Relaxed structures from a DFT study of these cases:
- an O vacancy with added H and F near the interface of amorphous HfO2 on amorphous In3GaZn2O8
- an O vacancy near the interface of amorphous HfO2 on amorphous In3GaZn2O8

They can include metastable forms and reference structures, such as a clean host or a free molecule. Learned potentials proposed many of the starting structures, and made any amorphous part.

A periodic cell (FGa10HHf40In30O159Zn20, charge +2), relaxed in r2SCAN:
261
Lattice="11 0 0 0 11 0 0 0 26.6804" pbc="T T T"
O 4.359 5.714 0.346
In 1.729 9.241 0.295
O 5.09 10.969 0.514
Ga 0.84 4.067 0.743
O 3.48 8.238 0.738
O 10.51 5.374 0.913
In 9.631 1.814 0.954
Zn 5.074 1.842 1.074
O 0.406 7.768 1.14
O 6.998 5.27 1.43
Zn 6.91 7.366 1.434
O 7.433 9.64 1.49
O 8.858 7.324 1.601
In 9.632 9.371 1.81
O 0.57 2.6 1.904
O 0.716 10.186 1.939
In 1.863 0.938 2.038
O 1.937 5.019 2.007
In 4.86 9.482 1.977
In 3.659 6.475 2.122
Zn 7.233 0.386 2.313
In 8.879 5.245 2.333
O 3.564 2.145 2.398
Ga 0.737 6.437 2.415
O 9.247 0.388 2.483
O 6.401 2.235 2.525
Zn 5.916 4.09 2.462
O 9.13 3.181 2.754
O 5.388 7.582 2.769
O 3.137 10.39 2.965
Zn 3.019 3.765 3.314
O 2.124 7.303 3.318
O 4.589 4.991 3.486
O 5.795 10.673 3.555
O 10.518 5.875 3.673
Zn 4.287 0.868 3.793
In 1.572 9.214 3.762
O 10.29 9.069 3.91
Zn 7.753 2.406 3.954
In 10.972 3.41 3.959
O 0.696 1.29 4.232
O 7.894 5.615 4.226
In 9.972 0.116 4.519
In 5.772 6.56 4.658
In 9.247 7.357 4.67
O 1.85 3.848 4.842
O 8.025 0.663 4.936
O 7.284 8.065 4.908
In 6.644 9.918 5.334
O 3.521 1.378 5.434
O 9.79 3.667 5.641
O 7.053 3.072 5.654
Ga 8.077 4.636 5.833
O 3.869 6.885 5.751
O 1.877 9.169 5.829
In 1.556 1.372 6.185
In 2.606 5.25 6.198
O 6.298 5.457 6.336
O 4.747 9.706 6.374
O 10.731 0.094 6.514
O 9.884 7.978 6.546
Ga 3.401 8.431 6.612
Ga 4.243 0.431 6.843
Zn 5.473 3.566 6.812
In 7.626 1.42 6.935
Zn 0.308 9.209 6.961
O 7.478 10.352 7.201
O 5.561 1.564 7.397
O 8.784 5.353 7.43
O 0.998 5.581 7.427
O 3.785 4.163 7.471
In 10.551 4.033 7.651
O 2.71 0.412 7.838
O 0.844 2.345 7.929
Ga 9.103 7.107 7.917
O 9.076 2.324 8.064
Zn 6.434 6.039 8.125
O 2.964 8.107 8.435
In 10.348 0.605 8.546
O 7.506 7.595 8.739
O 6.334 4.048 8.758
O 0.528 9.76 8.872
Zn 1.369 6.699 8.964
In 7.016 9.723 9.089
O 10.365 7.043 9.265
Zn 5.387 1.342 9.393
Zn 2.104 2.074 9.376
In 2.632 9.99 9.432
In 4.329 4.461 9.493
O 4.894 10.413 9.594
O 7.256 1.147 9.678
In 8.023 3.337 9.68
O 5.303 6.404 9.729
O 9.072 10.034 9.712
O 10.023 4.269 9.789
O 3.981 2.477 9.922
O 2.659 5.633 10.167
Ga 10.509 8.798 10.252
O 10.425 1.239 10.508
In 3.701 7.395 10.585
O 2.284 0.541 10.748
O 1.272 7.878 10.741
Ga 9.764 5.936 10.769
In 6.948 7.1 11
O 7.949 5.292 11.096
O 6.573 9.127 11.14
In 8.534 0.554 11.212
O 1.618 3.023 11.19
O 9.119 7.68 11.319
Ga 5.07 10.157 11.549
In 10.579 3.073 11.601
O 3.458 9.162 11.587
O 8.464 2.688 11.715
Zn 0.732 0.413 11.847
In 3.523 1.975 11.962
O 10.812 9.704 12.048
In 2.012 4.87 12.05
O 5.391 0.914 12.236
O 3.991 4.091 12.173
O 10.821 5.263 12.182
O 5.206 6.829 12.451
Zn 7.838 4.185 12.697
In 1.362 8.365 12.771
O 8.041 10.716 13.011
In 9.105 8.814 13.078
O 10.763 1.53 13.171
Ga 4.918 5.197 13.258
O 2.166 6.465 13.479
O 2.553 1.028 13.589
O 5.147 9.885 13.677
O 6.386 4.239 13.811
O 10.661 7.593 13.902
Zn 5.763 8.052 13.909
O 1.158 3.91 13.966
O 7.63 7.696 13.966
Hf 6.326 0.427 14.165
F 9.244 4.445 14.223
Zn 3.332 10.403 14.339
Hf 0.124 5.699 14.36
Zn 9.736 0.723 14.645
Hf 1.135 2.055 14.704
O 2.225 8.796 14.694
O 4.314 5.348 15.032
O 5.198 1.965 15.073
O 8.05 0.394 15.366
Hf 3.088 7.001 15.4
O 0.43 10.98 15.429
Zn 8.237 6.841 15.513
O 4.867 8.001 15.652
O 10.34 2.446 15.755
Hf 5.793 3.902 15.763
O 1.466 5.903 15.961
O 9.902 5.921 16.055
O 2.43 2.395 16.231
O 5.866 10.809 16.199
O 3.1 10.741 16.3
O 7.452 2.782 16.396
O 7.105 5.368 16.36
Hf 9.146 4.003 16.483
Hf 1.349 9.756 16.665
Hf 4.305 1.245 16.843
O 7.609 7.947 17.035
H 10.011 2.014 17.168
Hf 5.755 8.942 17.194
Hf 7.673 0.84 17.254
O 4.625 3.441 17.335
O 2.49 7.846 17.315
O 10.765 8.282 17.387
O 0.129 4.189 17.601
O 9.403 10.713 17.719
Hf 0.711 6.477 17.78
Hf 2.024 3.35 17.918
O 9.428 2.103 18.031
O 5.904 1.277 18.307
O 8.634 4.648 18.277
Hf 7.055 6.051 18.343
O 5.3 7.373 18.416
Hf 9.009 8.801 18.354
O 4.465 9.887 18.53
O 7.174 10.003 18.513
O 1.275 10.676 18.477
O 3.354 1.896 18.677
O 2.207 5.195 18.771
O 0.894 2.154 19.108
Hf 10.507 0.509 19.276
O 5.982 4.82 19.32
Hf 3.606 8.145 19.411
Hf 5.232 3.007 19.452
Hf 10.131 3.719 19.467
O 8.334 7.175 19.488
O 10.688 5.871 19.551
O 1.483 7.692 19.727
O 10.023 9.465 19.996
Hf 2.508 0.681 20.107
Hf 5.887 10.687 20.052
O 6.85 2.443 20.459
O 9.82 1.941 20.628
O 4.513 1.038 20.728
Hf 1.547 5.77 20.711
O 3.624 6.584 20.704
O 2.704 9.7 20.737
O 8.758 4.487 20.762
O 5.076 9.026 20.913
O 0.629 0.17 21.025
O 4.296 3.687 21.148
O 0.51 3.978 21.062
Hf 9.291 6.345 21.187
Hf 0.706 9.053 21.229
O 7.342 10.648 21.37
O 2.282 1.914 21.73
O 0.116 6.972 21.901
Hf 7.492 3.465 21.984
Hf 0.286 2.115 22.113
O 8.018 7.617 22.095
Hf 4.418 5.484 22.259
O 6.431 5.19 22.383
O 2.271 5.623 22.586
Hf 3.913 9.114 22.62
Hf 4.148 2.137 22.668
Hf 8.206 9.527 22.679
O 1.971 8.547 22.835
O 10.225 9.386 22.8
O 4.198 0.016 23.116
O 8.877 5.388 23.1
O 6.202 2.33 23.224
O 8.94 2.596 23.231
O 4.827 7.355 23.288
O 4.052 4.031 23.64
O 0.595 0.662 23.731
O 0.464 3.235 23.813
Hf 7.261 6.588 23.826
Hf 1.362 6.86 23.881
O 8.631 10.918 24.247
O 7.277 8.649 24.276
Hf 9.751 4.184 24.533
O 3.22 1.815 24.564
Hf 7.535 1.683 24.67
Hf 10.51 10.229 24.714
O 6.14 0.182 24.922
O 10.933 5.89 24.922
O 3.761 9.177 24.861
O 5.757 5.768 25.004
O 2.814 6.29 25.084
Hf 4.133 0.099 25.274
Hf 1.19 1.869 25.288
O 0.595 8.487 25.256
O 8.048 3.504 25.44
O 8.393 6.272 25.515
Hf 3.878 4.29 25.617
Hf 4.5 7.363 25.62
Hf 7.281 9.887 26.102
O 10.86 0.539 26.217
O 10.602 3.102 26.188
O 9.291 9.139 26.226
O 5.313 3.114 26.347
O 2.176 3.495 26.285
Zn 6.779 4.662 26.305
Hf 10.026 7.098 26.371
O 2.397 0.291 26.519
O 7.94 0.959 26.631
O 6.056 8.268 26.572

A periodic cell (FGa10HHf40In30O159Zn20, charge +2), relaxed in r2SCAN:
261
Lattice="11 0 0 0 11 0 0 0 26.6804" pbc="T T T"
O 4.373 5.717 0.349
In 1.734 9.241 0.297
O 5.09 10.971 0.515
Ga 0.837 4.066 0.745
O 3.484 8.239 0.739
O 10.51 5.375 0.916
In 9.624 1.817 0.952
Zn 5.073 1.842 1.078
O 0.413 7.763 1.136
O 6.998 5.27 1.429
Zn 6.908 7.364 1.442
O 7.436 9.642 1.492
O 8.858 7.323 1.593
In 9.63 9.373 1.808
O 0.57 2.599 1.907
O 0.712 10.184 1.935
In 1.861 0.937 2.034
O 1.94 5.02 2.002
In 4.86 9.482 1.976
In 3.66 6.476 2.122
Zn 7.231 0.385 2.316
In 8.878 5.244 2.331
O 3.562 2.144 2.398
Ga 0.738 6.434 2.416
O 9.247 0.391 2.481
O 6.403 2.237 2.521
Zn 5.918 4.092 2.467
O 9.129 3.18 2.748
O 5.388 7.583 2.772
O 3.134 10.388 2.96
Zn 3.019 3.764 3.312
O 2.124 7.302 3.318
O 4.588 4.99 3.486
O 5.791 10.672 3.554
O 10.516 5.875 3.671
Zn 4.281 0.865 3.793
In 1.568 9.213 3.757
Zn 7.755 2.406 3.949
O 10.286 9.066 3.904
In 10.97 3.403 3.956
O 0.694 1.282 4.228
O 7.888 5.612 4.221
In 9.969 0.111 4.515
In 5.768 6.558 4.661
In 9.244 7.354 4.667
O 1.846 3.848 4.836
O 8.02 0.658 4.927
O 7.283 8.061 4.908
In 6.642 9.913 5.331
O 3.515 1.376 5.432
O 7.044 3.07 5.643
O 9.779 3.652 5.632
O 3.863 6.879 5.746
Ga 8.07 4.633 5.827
O 1.875 9.171 5.823
In 1.549 1.358 6.182
In 2.6 5.244 6.197
O 6.297 5.455 6.339
O 4.744 9.702 6.368
O 10.722 0.085 6.51
O 9.884 7.975 6.539
Ga 3.398 8.427 6.603
Ga 4.24 0.427 6.838
Zn 5.469 3.564 6.805
In 7.62 1.417 6.921
Zn 0.307 9.203 6.956
O 7.473 10.35 7.2
O 5.559 1.559 7.39
O 8.785 5.35 7.417
O 0.989 5.568 7.423
O 3.784 4.159 7.466
In 10.538 4.021 7.644
O 2.704 0.402 7.829
O 0.832 2.337 7.919
Ga 9.099 7.104 7.907
O 9.064 2.314 8.057
Zn 6.442 6.031 8.132
O 2.962 8.101 8.424
In 10.326 0.59 8.541
O 7.508 7.587 8.734
O 6.337 4.037 8.753
O 0.517 9.751 8.865
Zn 1.363 6.691 8.955
In 7.008 9.699 9.083
O 10.359 7.027 9.256
Zn 5.391 1.332 9.383
Zn 2.1 2.068 9.354
In 2.624 9.981 9.424
In 4.339 4.453 9.488
O 4.894 10.409 9.586
O 7.256 1.144 9.696
In 8.009 3.305 9.69
O 5.314 6.397 9.736
O 9.057 10.022 9.712
O 9.997 4.252 9.786
O 3.978 2.466 9.899
O 2.663 5.626 10.145
Ga 10.497 8.784 10.243
O 10.399 1.228 10.5
In 3.701 7.393 10.569
O 2.271 0.54 10.726
O 1.272 7.865 10.725
Ga 9.737 5.921 10.75
O 7.931 5.275 11.118
In 6.936 7.089 11.052
O 6.561 9.118 11.137
In 8.522 0.525 11.233
O 1.611 3.018 11.168
O 9.116 7.666 11.307
Ga 5.066 10.165 11.545
In 10.57 3.054 11.588
O 3.445 9.17 11.563
O 8.453 2.669 11.736
Zn 0.723 0.4 11.825
In 3.528 1.955 11.933
In 2.027 4.856 12.016
O 10.799 9.693 12.027
O 4.013 4.067 12.142
O 5.41 0.924 12.23
O 10.816 5.254 12.156
O 5.096 6.828 12.426
Zn 7.814 4.146 12.717
In 1.361 8.377 12.746
O 8.051 10.682 13.048
O 10.777 1.519 13.148
In 9.089 8.785 13.077
Ga 4.882 5.195 13.249
O 2.113 6.452 13.458
O 2.567 1.009 13.556
O 5.122 9.901 13.642
O 7.521 7.624 13.784
O 1.205 3.927 13.939
O 6.406 4.377 13.866
O 10.652 7.598 13.874
Zn 5.655 8.075 13.851
Hf 6.322 0.436 14.192
F 9.307 4.338 14.226
Hf 0.116 5.693 14.265
Zn 3.323 10.398 14.322
Zn 9.751 0.715 14.665
Hf 1.158 2.065 14.662
O 2.236 8.777 14.67
O 4.197 5.301 14.998
O 5.19 1.973 15.078
O 8.036 0.504 15.388
Zn 7.756 6.751 15.403
Hf 3.049 6.991 15.39
O 0.434 10.923 15.372
O 4.856 7.965 15.647
O 10.429 2.422 15.687
Hf 5.709 3.925 15.787
O 9.629 5.968 15.837
O 1.323 6.02 15.962
O 5.804 10.77 16.142
O 2.445 2.373 16.209
O 3.076 10.724 16.287
O 7.447 2.878 16.355
H 9.909 6.735 16.384
Hf 9.243 3.815 16.48
O 6.758 5.498 16.46
Hf 1.346 9.77 16.646
Hf 4.303 1.217 16.84
O 7.612 7.981 16.984
Hf 5.762 8.955 17.177
Hf 7.761 0.949 17.311
O 2.528 7.847 17.333
O 10.689 8.115 17.348
O 4.569 3.441 17.364
O 0.146 4.225 17.577
O 9.45 10.713 17.67
Hf 2.017 3.326 17.894
Hf 0.893 6.523 17.933
O 9.225 2.175 18.17
O 8.676 4.764 18.164
O 5.914 1.305 18.278
Hf 8.991 8.817 18.346
Hf 7.044 6.042 18.403
O 5.326 7.413 18.46
O 4.483 9.922 18.527
O 7.192 10.049 18.494
O 1.252 10.677 18.45
O 3.328 1.859 18.664
O 2.264 5.139 18.823
O 0.857 2.173 19.078
Hf 10.477 0.588 19.215
Hf 10.077 3.728 19.437
O 5.993 4.788 19.373
Hf 5.197 2.994 19.466
O 8.337 7.218 19.504
Hf 3.669 8.168 19.459
O 10.718 5.881 19.577
O 1.527 7.67 19.724
O 10.044 9.46 19.962
Hf 5.903 10.731 20.039
Hf 2.487 0.671 20.107
O 6.807 2.387 20.479
O 4.495 1.045 20.722
O 9.809 1.966 20.665
O 8.694 4.52 20.697
O 3.64 6.595 20.746
O 2.693 9.708 20.741
Hf 1.555 5.729 20.773
O 5.075 9.058 20.915
O 0.605 0.187 20.992
O 0.486 3.976 21.069
O 4.272 3.694 21.163
Hf 9.303 6.352 21.178
Hf 0.69 9.075 21.219
O 7.345 10.636 21.369
O 2.272 1.913 21.724
O 0.135 6.974 21.909
Hf 7.499 3.441 21.964
Hf 0.275 2.115 22.111
O 8.029 7.612 22.103
Hf 4.436 5.483 22.286
O 6.443 5.171 22.394
O 2.278 5.612 22.628
Hf 3.908 9.121 22.633
Hf 4.137 2.139 22.671
Hf 8.203 9.524 22.684
O 1.968 8.56 22.835
O 10.226 9.393 22.788
O 4.194 0.023 23.118
O 8.9 5.376 23.073
O 6.198 2.332 23.221
O 8.926 2.596 23.237
O 4.833 7.364 23.296
O 0.594 0.658 23.729
O 4.058 4.027 23.658
O 0.451 3.235 23.819
Hf 7.279 6.575 23.824
Hf 1.365 6.879 23.896
O 8.628 10.916 24.248
O 7.283 8.637 24.284
Hf 9.743 4.194 24.54
O 3.208 1.813 24.564
Hf 7.529 1.686 24.668
Hf 10.509 10.233 24.713
O 6.138 0.178 24.92
O 10.942 5.894 24.927
O 3.762 9.181 24.864
O 5.765 5.774 25.001
O 2.816 6.303 25.101
Hf 4.13 0.105 25.277
Hf 1.182 1.874 25.283
O 0.596 8.494 25.258
O 8.043 3.502 25.447
O 8.415 6.242 25.5
Hf 3.871 4.295 25.629
Hf 4.511 7.367 25.619
Hf 7.281 9.889 26.104
O 10.854 0.541 26.213
O 10.597 3.105 26.193
O 9.291 9.136 26.226
O 5.305 3.112 26.348
O 2.172 3.493 26.288
Zn 6.769 4.655 26.307
Hf 10.03 7.099 26.375
O 2.395 0.291 26.523
O 7.937 0.957 26.628
O 6.058 8.272 26.581

A periodic cell (FGa10HHf40In30O159Zn20, charge +2), relaxed in r2SCAN:
261
Lattice="11 0 0 0 11 0 0 0 26.6804" pbc="T T T"
O 4.341 5.717 0.343
In 1.718 9.245 0.291
O 5.072 10.974 0.519
Ga 0.83 4.07 0.749
O 3.466 8.241 0.741
O 10.501 5.379 0.916
In 9.617 1.819 0.959
Zn 5.063 1.849 1.07
O 0.396 7.77 1.139
O 6.982 5.28 1.442
Zn 6.902 7.378 1.441
O 7.42 9.632 1.493
O 8.85 7.325 1.608
In 9.623 9.371 1.812
O 0.565 2.603 1.914
O 0.709 10.186 1.941
In 1.856 0.939 2.038
O 1.93 5.022 2.009
In 4.849 9.484 1.978
In 3.652 6.477 2.124
Zn 7.221 0.388 2.292
In 8.869 5.245 2.332
O 3.557 2.147 2.398
Ga 0.728 6.44 2.414
O 9.237 0.387 2.485
O 6.388 2.236 2.528
Zn 5.91 4.089 2.47
O 9.12 3.179 2.755
O 5.378 7.585 2.776
O 3.131 10.393 2.969
Zn 3.01 3.768 3.307
O 2.116 7.303 3.32
O 4.581 4.992 3.49
O 5.793 10.675 3.555
O 10.513 5.87 3.674
Zn 4.286 0.873 3.789
In 1.568 9.215 3.761
O 10.286 9.064 3.913
Zn 7.746 2.395 3.951
In 10.969 3.405 3.959
O 0.694 1.282 4.236
O 7.891 5.607 4.231
In 9.97 0.11 4.517
In 5.772 6.553 4.66
In 9.246 7.351 4.671
O 1.848 3.84 4.841
O 8.024 0.656 4.938
O 7.284 8.057 4.912
In 6.647 9.912 5.328
O 3.521 1.367 5.438
O 9.787 3.649 5.642
O 7.052 3.062 5.654
Ga 8.078 4.625 5.834
O 3.868 6.87 5.75
O 1.884 9.167 5.83
In 1.557 1.347 6.186
In 2.611 5.232 6.197
O 6.301 5.448 6.34
O 4.753 9.691 6.375
O 10.733 0.072 6.515
O 9.893 7.958 6.551
Ga 3.404 8.417 6.609
Ga 4.25 0.417 6.838
Zn 5.478 3.553 6.812
In 7.633 1.409 6.931
Zn 0.317 9.189 6.963
O 7.484 10.339 7.202
O 5.569 1.546 7.397
O 8.789 5.332 7.434
O 1.004 5.55 7.433
O 3.792 4.148 7.473
In 10.552 4.006 7.651
O 2.725 0.393 7.847
O 0.849 2.319 7.932
Ga 9.12 7.081 7.922
O 9.079 2.304 8.069
Zn 6.447 6.02 8.13
O 2.974 8.082 8.432
In 10.346 0.578 8.542
O 7.522 7.571 8.748
O 6.346 4.032 8.764
O 0.544 9.739 8.877
Zn 1.387 6.667 8.965
In 7.031 9.692 9.087
O 10.384 7.012 9.269
Zn 5.403 1.306 9.387
Zn 2.122 2.047 9.366
In 2.66 9.961 9.435
In 4.342 4.443 9.492
O 4.93 10.377 9.611
O 7.271 1.134 9.694
In 8.024 3.305 9.7
O 5.313 6.392 9.733
O 9.084 10.007 9.713
O 10.025 4.239 9.794
O 4.002 2.454 9.911
O 2.67 5.6 10.179
Ga 10.525 8.767 10.244
O 10.419 1.212 10.502
In 3.704 7.368 10.6
O 2.308 0.517 10.744
O 1.302 7.85 10.742
Ga 9.77 5.898 10.775
In 6.956 7.077 11.008
O 7.953 5.261 11.12
In 8.53 0.512 11.226
O 1.636 2.985 11.196
O 6.641 9.125 11.171
O 9.134 7.64 11.309
In 10.592 3.041 11.597
O 3.489 9.145 11.588
Ga 5.113 10.128 11.578
O 8.479 2.655 11.741
Zn 0.73 0.364 11.787
In 3.573 1.945 11.941
O 10.824 9.66 12.044
In 2.021 4.828 12.063
O 5.445 0.901 12.246
O 4.008 4.064 12.181
O 10.822 5.219 12.194
O 5.21 6.819 12.451
Zn 7.861 4.151 12.731
In 1.362 8.319 12.774
O 10.796 1.487 13.146
In 9.115 8.742 13.072
O 8.171 10.707 13.09
Ga 4.931 5.185 13.256
O 2.154 6.418 13.493
O 2.649 0.979 13.582
O 5.201 9.867 13.659
O 6.399 4.246 13.832
O 10.664 7.537 13.907
Zn 5.774 8.026 13.932
O 1.145 3.839 13.978
O 7.636 7.642 13.969
Hf 6.326 0.455 14.228
F 9.28 4.355 14.283
Hf 0.129 5.64 14.38
Zn 3.397 10.325 14.364
Zn 9.684 0.557 14.478
Hf 1.216 1.941 14.626
O 2.222 8.773 14.675
O 4.309 5.357 15.023
O 5.185 1.985 15.085
O 8.036 0.505 15.41
Hf 3.073 6.994 15.413
O 0.404 10.98 15.391
Zn 8.244 6.834 15.544
O 10.334 2.38 15.742
O 4.847 8.008 15.66
Hf 5.769 3.933 15.783
O 1.467 5.862 15.98
O 9.902 5.901 16.079
O 2.378 2.372 16.231
O 5.786 10.794 16.156
O 3.054 10.747 16.289
O 7.422 2.838 16.412
O 7.067 5.407 16.385
H 10.426 1.835 16.539
Hf 9.119 3.99 16.572
Hf 1.316 9.758 16.684
Hf 4.285 1.244 16.847
O 7.595 7.98 17.033
Hf 5.75 8.977 17.189
Hf 7.742 0.952 17.335
O 4.57 3.449 17.327
O 2.45 7.866 17.302
O 10.738 8.284 17.377
O 0.078 4.146 17.606
O 9.446 10.728 17.682
Hf 0.663 6.473 17.775
Hf 1.992 3.354 17.909
O 9.238 2.142 18.203
O 5.889 1.304 18.298
O 8.609 4.72 18.301
Hf 7.016 6.096 18.356
O 5.276 7.405 18.414
Hf 8.994 8.842 18.353
O 4.451 9.918 18.521
O 7.18 10.059 18.504
O 1.246 10.686 18.468
O 3.322 1.904 18.675
O 2.166 5.201 18.758
O 0.856 2.155 19.102
Hf 10.456 0.571 19.271
O 5.948 4.831 19.3
Hf 3.58 8.165 19.41
Hf 5.2 3.02 19.452
Hf 10.067 3.694 19.491
O 10.658 5.874 19.546
O 8.309 7.215 19.496
O 1.454 7.705 19.72
O 9.989 9.497 19.999
Hf 5.87 10.71 20.05
Hf 2.479 0.683 20.101
O 6.803 2.454 20.484
O 4.488 1.046 20.724
O 9.805 1.948 20.713
Hf 1.513 5.776 20.702
O 3.6 6.597 20.691
O 2.682 9.707 20.729
O 8.718 4.499 20.776
O 5.05 9.043 20.903
O 0.613 0.184 21.016
O 4.265 3.702 21.145
O 0.492 3.982 21.059
Hf 9.264 6.359 21.18
Hf 0.675 9.072 21.218
O 7.312 10.658 21.38
O 2.272 1.921 21.725
O 0.086 6.984 21.895
Hf 7.464 3.471 22.004
Hf 0.291 2.126 22.128
O 7.999 7.628 22.102
Hf 4.39 5.498 22.253
O 6.404 5.2 22.385
O 2.247 5.639 22.577
Hf 3.889 9.124 22.616
Hf 4.13 2.146 22.667
Hf 8.184 9.541 22.685
O 1.946 8.561 22.827
O 10.203 9.402 22.801
O 4.179 0.025 23.116
O 8.853 5.394 23.108
O 6.174 2.345 23.249
O 8.893 2.613 23.275
O 4.801 7.367 23.283
O 4.024 4.044 23.635
O 0.588 0.667 23.741
O 0.438 3.245 23.829
Hf 7.245 6.594 23.828
Hf 1.341 6.873 23.875
O 7.26 8.654 24.282
O 8.608 10.928 24.263
O 3.204 1.825 24.565
Hf 9.722 4.195 24.551
Hf 7.507 1.701 24.696
Hf 10.492 10.238 24.716
O 6.121 0.184 24.929
O 10.916 5.902 24.921
O 3.737 9.185 24.863
O 5.739 5.777 25.002
O 2.794 6.298 25.079
Hf 4.116 0.106 25.273
Hf 1.173 1.876 25.297
O 0.579 8.497 25.256
O 8.038 3.508 25.492
O 8.378 6.272 25.522
Hf 3.863 4.293 25.612
Hf 4.479 7.37 25.618
Hf 7.264 9.887 26.103
O 10.841 0.545 26.223
O 10.591 3.107 26.201
O 9.277 9.142 26.23
O 5.301 3.115 26.338
O 2.165 3.499 26.291
Zn 6.757 4.683 26.314
Hf 10.014 7.104 26.372
O 2.381 0.3 26.523
O 6.037 8.271 26.576
O 7.915 0.956 26.653
